Relaxed structures from a DFT study of P on Si's site at the coherent twin boundary on (111) in SiC (F-43m)

They can include metastable forms and reference structures, such as a clean host or a free molecule. Learned potentials proposed many of the starting structures, and made any amorphous part.

A guest at one site (C168PSi167, charge +1), relaxed in r2SCAN:
336
Lattice="9.2414 -5.3355 0 0 10.671 0 0 0 35.2273" pbc="T T T"
Si 7.712 -2.655 0.004
Si 3.085 -0.016 0.004
Si 1.528 2.681 0.004
Si 7.684 2.672 0.004
Si 6.155 5.32 0.004
Si 1.556 8.007 0.004
C 0 0 1.814
C 4.621 -2.668 1.878
C 7.7 -2.666 1.879
C 3.081 0 1.879
C 6.16 0 1.878
C 1.54 2.669 1.879
C 4.619 2.668 1.878
C 7.7 2.667 1.879
C -0.001 5.337 1.878
C 3.08 5.336 1.878
C 6.159 5.336 1.879
C 1.54 8.002 1.879
Si 6.158 -3.555 2.515
Si 1.555 -0.898 2.505
Si 4.624 -0.891 2.514
Si 7.7 -0.885 2.514
Si -0.001 1.796 2.505
Si 3.082 1.78 2.515
Si 6.157 1.776 2.514
Si 4.616 4.445 2.514
Si 7.685 4.438 2.505
Si 1.54 4.451 2.514
Si -0.001 7.111 2.515
Si 3.084 7.112 2.514
C 6.16 -3.557 4.392
C 1.533 -0.885 4.38
C 4.62 -0.888 4.392
C 7.7 -0.89 4.392
C -0.001 1.771 4.38
C 3.08 1.779 4.392
C 6.161 1.779 4.392
C 1.54 4.446 4.392
C 4.621 4.447 4.392
C 7.708 4.45 4.38
C -0.001 7.114 4.392
C 3.079 7.114 4.392
Si 7.699 -4.445 5.024
Si 3.079 -1.778 5.023
Si 6.16 -1.778 5.028
Si 1.541 0.89 5.024
Si 4.621 0.89 5.028
Si 7.701 0.889 5.028
Si 0 3.556 5.023
Si 3.081 3.557 5.028
Si 6.161 3.557 5.023
Si 1.54 6.224 5.028
Si 4.62 6.225 5.028
Si 0 8.891 5.024
C 7.701 -4.446 6.903
C 3.077 -1.777 6.902
C 6.16 -1.778 6.906
C 1.539 0.889 6.903
C 4.621 0.89 6.906
C 7.701 0.889 6.906
C 0 3.554 6.902
C 3.081 3.557 6.906
C 6.163 3.559 6.902
C 1.54 6.225 6.906
C 4.62 6.225 6.906
C 0 8.893 6.903
Si 4.619 -2.667 7.543
Si 7.7 -2.668 7.543
Si 0 0 7.543
Si 3.08 0.001 7.543
Si 6.161 0 7.545
Si 1.54 2.667 7.543
Si 4.622 2.669 7.543
Si 7.702 2.668 7.543
Si 0 5.334 7.543
Si 3.08 5.336 7.545
Si 6.161 5.336 7.543
Si 1.539 8.003 7.543
C 4.62 -2.667 9.43
C 7.701 -2.668 9.43
C 0 0 9.43
C 3.08 0 9.43
C 6.161 0 9.431
C 1.54 2.668 9.43
C 4.621 2.669 9.43
C 7.701 2.668 9.43
C 0 5.335 9.43
C 3.08 5.336 9.431
C 6.161 5.336 9.43
C 1.54 8.004 9.43
Si 7.701 -4.446 10.062
Si 3.08 -1.778 10.062
Si 6.161 -1.778 10.062
Si 1.54 0.889 10.062
Si 4.621 0.89 10.062
Si 7.701 0.889 10.062
Si 0 3.557 10.062
Si 3.081 3.557 10.062
Si 6.161 3.558 10.062
Si 1.54 6.225 10.062
Si 4.62 6.225 10.062
Si 0 8.893 10.062
C 7.701 -4.446 11.944
C 3.08 -1.778 11.944
C 6.161 -1.778 11.944
C 1.54 0.889 11.944
C 4.621 0.89 11.944
C 7.701 0.89 11.944
C 0 3.557 11.944
C 3.081 3.557 11.944
C 6.161 3.557 11.944
C 1.54 6.225 11.944
C 4.621 6.225 11.944
C 0 8.893 11.944
Si 6.161 -3.557 12.576
Si 1.54 -0.889 12.576
Si 4.621 -0.889 12.576
Si 7.701 -0.889 12.576
Si 0 1.779 12.576
Si 3.08 1.779 12.576
Si 6.161 1.779 12.576
Si 1.54 4.446 12.576
Si 4.621 4.447 12.576
Si 7.701 4.447 12.576
Si 0 7.114 12.576
Si 3.08 7.114 12.576
C 6.161 -3.557 14.46
C 1.54 -0.889 14.46
C 4.621 -0.889 14.46
C 7.701 -0.889 14.46
C 0 1.779 14.46
C 3.081 1.779 14.46
C 6.161 1.779 14.46
C 1.54 4.447 14.46
C 4.621 4.447 14.46
C 7.701 4.447 14.46
C 0 7.114 14.46
C 3.081 7.114 14.46
Si 4.621 -2.667 15.09
Si 7.701 -2.667 15.09
Si 0 0 15.09
Si 3.081 0 15.09
Si 6.161 0 15.09
Si 1.54 2.668 15.09
Si 4.621 2.668 15.09
Si 7.701 2.668 15.09
Si 0 5.336 15.09
Si 3.081 5.336 15.09
Si 6.161 5.336 15.09
Si 1.54 8.004 15.09
C 4.621 -2.667 16.976
C 7.701 -2.667 16.976
C 0 0 16.976
C 3.081 0 16.976
C 6.161 0 16.976
C 1.54 2.668 16.976
C 4.621 2.668 16.976
C 7.701 2.668 16.976
C 0 5.336 16.976
C 3.081 5.336 16.976
C 6.161 5.336 16.976
C 1.54 8.004 16.976
Si 7.701 -4.446 17.604
Si 3.081 -1.778 17.604
Si 6.161 -1.778 17.604
Si 1.54 0.89 17.604
Si 4.621 0.89 17.604
Si 7.701 0.89 17.604
Si 0 3.557 17.604
Si 3.081 3.557 17.604
Si 6.161 3.557 17.604
Si 1.54 6.225 17.604
Si 4.621 6.225 17.604
Si 0 8.893 17.604
C 7.701 -4.446 19.492
C 3.081 -1.778 19.492
C 6.161 -1.778 19.492
C 1.54 0.89 19.492
C 4.621 0.89 19.492
C 7.701 0.89 19.492
C 0 3.558 19.492
C 3.081 3.558 19.492
C 6.161 3.558 19.492
C 1.54 6.225 19.492
C 4.621 6.225 19.492
C 0 8.893 19.492
Si 6.161 -3.556 20.118
Si 1.54 -0.889 20.118
Si 4.621 -0.889 20.118
Si 7.701 -0.889 20.118
Si 0 1.779 20.118
Si 3.081 1.779 20.118
Si 6.161 1.779 20.118
Si 1.54 4.447 20.118
Si 4.621 4.447 20.118
Si 7.701 4.447 20.118
Si 0 7.115 20.118
Si 3.081 7.115 20.118
C 6.161 -3.556 22.009
C 1.54 -0.889 22.009
C 4.621 -0.889 22.009
C 7.701 -0.889 22.009
C 0 1.779 22.009
C 3.081 1.779 22.009
C 6.161 1.779 22.009
C 1.54 4.447 22.009
C 4.621 4.447 22.009
C 7.701 4.447 22.009
C 0 7.115 22.009
C 3.081 7.115 22.009
Si 4.621 -2.667 22.632
Si 7.701 -2.667 22.632
Si 0 0.001 22.632
Si 3.081 0.001 22.632
Si 6.161 0.001 22.632
Si 1.54 2.668 22.632
Si 4.621 2.668 22.632
Si 7.701 2.668 22.632
Si 0 5.336 22.632
Si 3.081 5.336 22.632
Si 6.161 5.336 22.632
Si 1.54 8.004 22.632
C 4.621 -2.667 24.524
C 7.701 -2.667 24.524
C 0 0.001 24.524
C 3.08 0 24.524
C 6.161 0.001 24.524
C 1.54 2.669 24.524
C 4.621 2.668 24.524
C 7.701 2.668 24.524
C 0 5.336 24.524
C 3.08 5.336 24.524
C 6.161 5.336 24.524
C 1.54 8.004 24.524
Si 7.701 -4.446 25.151
Si 3.081 -1.778 25.151
Si 6.161 -1.778 25.151
Si 1.54 0.89 25.151
Si 4.621 0.89 25.151
Si 7.701 0.89 25.151
Si 0 3.558 25.151
Si 3.08 3.558 25.151
Si 6.16 3.557 25.151
Si 1.54 6.225 25.151
Si 4.621 6.225 25.151
Si 0 8.893 25.151
C 7.701 -4.446 27.049
C 6.161 -1.778 27.049
C 1.54 0.89 27.049
C 4.62 0.89 27.049
C 7.701 0.89 27.049
C 3.08 3.558 27.049
C 1.54 6.225 27.049
C 4.62 6.225 27.049
C 0 8.893 27.049
C 3.081 -1.778 27.05
C 0 3.559 27.05
C 6.16 3.557 27.051
Si 4.622 -2.668 27.669
Si 7.701 -2.667 27.667
Si 0 0.001 27.666
Si 3.081 0.001 27.667
Si 6.161 0.001 27.668
Si 1.54 2.669 27.667
Si 4.619 2.668 27.669
Si 7.701 2.668 27.668
Si 0 5.338 27.669
Si 3.08 5.336 27.668
Si 6.16 5.336 27.667
Si 1.54 8.003 27.667
C 4.623 -2.669 29.565
C 7.701 -2.666 29.563
C 0 0.001 29.562
C 3.081 0 29.563
C 6.161 0.001 29.562
C 1.54 2.669 29.563
C 4.618 2.667 29.565
C 7.7 2.668 29.563
C 0 5.339 29.565
C 3.08 5.336 29.562
C 6.16 5.335 29.563
C 1.541 8.003 29.563
Si 6.164 -3.558 30.185
Si 1.541 -0.889 30.178
Si 4.622 -0.89 30.183
Si 7.701 -0.887 30.183
Si 0 1.781 30.178
Si 3.077 1.777 30.185
Si 6.159 1.778 30.183
Si 1.54 4.449 30.183
Si 4.619 4.446 30.183
Si 7.7 4.446 30.178
Si 0 7.118 30.185
Si 3.082 7.113 30.183
C 6.168 -3.561 32.089
C 1.542 -0.89 32.076
C 4.623 -0.891 32.078
C 7.702 -0.886 32.078
C 0 1.781 32.076
C 3.072 1.775 32.089
C 6.157 1.778 32.078
C 1.539 4.45 32.078
C 4.618 4.444 32.078
C 7.699 4.446 32.076
C 0 7.123 32.089
C 3.083 7.114 32.078
Si 7.711 -4.452 32.687
Si 3.085 -1.781 32.698
Si 6.165 -1.778 32.7
Si 1.529 0.884 32.687
Si 4.618 0.886 32.7
Si 7.698 0.893 32.7
Si 0 3.563 32.698
Si 3.076 3.558 32.7
Si 6.155 3.554 32.698
Si 1.542 6.229 32.7
Si 4.622 6.222 32.7
Si 0 8.905 32.687
C 7.753 -4.476 34.613
C 3.084 -1.781 34.591
C 6.169 -1.787 34.591
C 1.488 0.859 34.613
C 4.608 0.886 34.591
C 7.704 0.902 34.591
C 3.071 3.549 34.591
C 0 3.562 34.591
C 6.156 3.555 34.591
C 1.536 6.237 34.591
C 4.632 6.222 34.591
C 0 8.953 34.613
Si 4.627 -2.671 35.224
P 0 0 35.221
Si 6.16 0 35.223
Si 4.613 2.664 35.224
Si -0.001 5.344 35.224
Si 3.08 5.336 35.223
